Relaxed crystal structures

Sr2RhH5 (I4mm), relaxed in r2SCAN:
{"group": "I4mm", "cell": {"a": 5.332, "c": 7.747}, "sites": [["Sr", "4b", 0, 0.5, 0], ["Rh", "2a", 0, 0, 0.2418], ["H", "2a", 0, 0, 0.0094], ["H", "8c", 0.2216, 0.2216, 0.2552]]}

SrRh2H6 (Fd-3m), relaxed in r2SCAN:
{"group": "Fd-3m", "origin": 2, "cell": {"a": 8.775}, "sites": [["Sr", "8b", 0.375, 0.375, 0.375], ["Rh", "16c", 0, 0, 0], ["H", "48f", 0.3343, 0.125, 0.125]]}

SrRh2H7 (Fd-3m), relaxed in r2SCAN:
{"group": "Fd-3m", "origin": 2, "cell": {"a": 8.84}, "sites": [["Sr", "8b", 0.375, 0.375, 0.375], ["Rh", "16c", 0, 0, 0], ["H", "48f", 0.3437, 0.125, 0.125], ["H", "8a", 0.125, 0.125, 0.125]]}

SrFeH8 (I4mm), relaxed in r2SCAN:
{"group": "I4mm", "cell": {"a": 4.918, "c": 6.755}, "sites": [["Sr", "2a", 0, 0, 0.485], ["Fe", "2a", 0, 0, 0.0032], ["H", "8c", 0.1712, 0.1712, 0.1352], ["H", "8d", 0.2539, 0, 0.8795]]}

SrFeH8 (Ccce), relaxed in r2SCAN:
{"group": "Ccce", "origin": 1, "cell": {"a": 7.053, "b": 6.79, "c": 6.796}, "sites": [["Fe", "4a", 0, 0, 0], ["Sr", "4b", 0, 0, 0.5], ["H", "16i", 0.1605, 0.1017, 0.1006], ["H", "16i", 0.9331, 0.1476, 0.1482]]}

SrRhH8 (I4mm), relaxed in r2SCAN:
{"group": "I4mm", "cell": {"a": 4.7, "c": 8.709}, "sites": [["Sr", "2a", 0, 0, 0.485], ["Rh", "2a", 0, 0, 0.1088], ["H", "8c", 0.2012, 0.2012, 0.2109], ["H", "8d", 0.3017, 0, 1.0002]]}

SrRuH8 (I4mm), no spin, relaxed in r2SCAN:
{"group": "I4mm", "cell": {"a": 5.112, "c": 7.057}, "sites": [["Sr", "2a", 0, 0, 0.485], ["Ru", "2a", 0, 0, 0.0112], ["H", "8c", 0.1833, 0.1833, 0.1444], ["H", "8d", 0.2681, 0, 0.8851]]}

SrRh2H7 (I4/mmm), no spin, relaxed in r2SCAN:
{"group": "I4/mmm", "cell": {"a": 3.553, "c": 16.059}, "sites": [["Sr", "2b", 0, 0, 0.5], ["Rh", "4e", 0, 0, 0.1175], ["H", "2a", 0, 0, 0], ["H", "8g", 0, 0.5, 0.1265], ["H", "4e", 0, 0, 0.2134]]}

Sr2Rh4H13 (F-43m), relaxed in r2SCAN:
{"group": "F-43m", "cell": {"a": 8.829}, "sites": [["Sr", "4b", 0.5, 0.5, 0.5], ["Sr", "4c", 0.25, 0.25, 0.25], ["Rh", "16e", 0.8779, 0.8779, 0.8779], ["H", "4a", 0, 0, 0], ["H", "24f", 0.2207, 0, 0], ["H", "24g", 0.9535, 0.25, 0.25]]}

SrRhH7 (R3m), no spin, relaxed in r2SCAN:
{"group": "R3m", "cell": {"a": 5.381, "c": 12.717}, "sites": [["Rh", "3a", 0, 0, 0], ["Sr", "3a", 0, 0, 0.7402], ["H", "3a", 0, 0, 0.1228], ["H", "9b", 0.1602, 0.8398, 0.0498], ["H", "9b", 0.8604, 0.1396, 0.9212]]}

SrRhH7 (R3m), relaxed in LDA:
{"group": "R3m", "cell": {"a": 5.212, "c": 12.571}, "sites": [["Rh", "3a", 0, 0, 0], ["Sr", "3a", 0, 0, 0.7435], ["H", "3a", 0, 0, 0.1252], ["H", "9b", 0.1667, 0.8333, 0.0489], ["H", "9b", 0.8559, 0.1441, 0.9209]]}

SrRhH7 (C2), relaxed in LDA:
{"group": "C2", "cell": {"a": 8.188, "b": 4.726, "c": 6.804, "beta": 143.11}, "sites": [["Rh", "2a", 0, 0, 0], ["Sr", "2b", 0, 0.9988, 0.5], ["H", "2a", 0, 0.3385, 0], ["H", "4c", 0.1984, 0.1209, 0.0229], ["H", "4c", 0.0862, 0.733, -0.0523], ["H", "4c", 0.2713, 0.0012, 0.4034]]}

SrRhH7 (P2/c), relaxed in LDA:
{"group": "P2/c", "cell": {"a": 4.947, "b": 4.689, "c": 8.314, "beta": 124.69}, "sites": [["Rh", "2e", 0, 0.7615, 0.25], ["Sr", "2f", 0.5, 0.7274, 0.75], ["H", "2e", 0, 0.1017, 0.25], ["H", "4g", 0.0084, 0.8959, 0.0749], ["H", "4g", 0.9414, 0.4934, 0.1113], ["H", "4g", 0.4046, 0.7643, 0.3781]]}

SrRhH7 (C2), relaxed in r2SCAN:
{"group": "C2", "cell": {"a": 8.476, "b": 4.901, "c": 7.006, "beta": 143.53}, "sites": [["Rh", "2a", 0, 0, 0], ["Sr", "2b", 0, 0.9917, 0.5], ["H", "2a", 0, 0.3255, 0], ["H", "4c", 0.1906, 0.1087, 0.0194], ["H", "4c", 0.0871, 0.7402, -0.0399], ["H", "4c", 0.2652, -0.0006, 0.396]]}
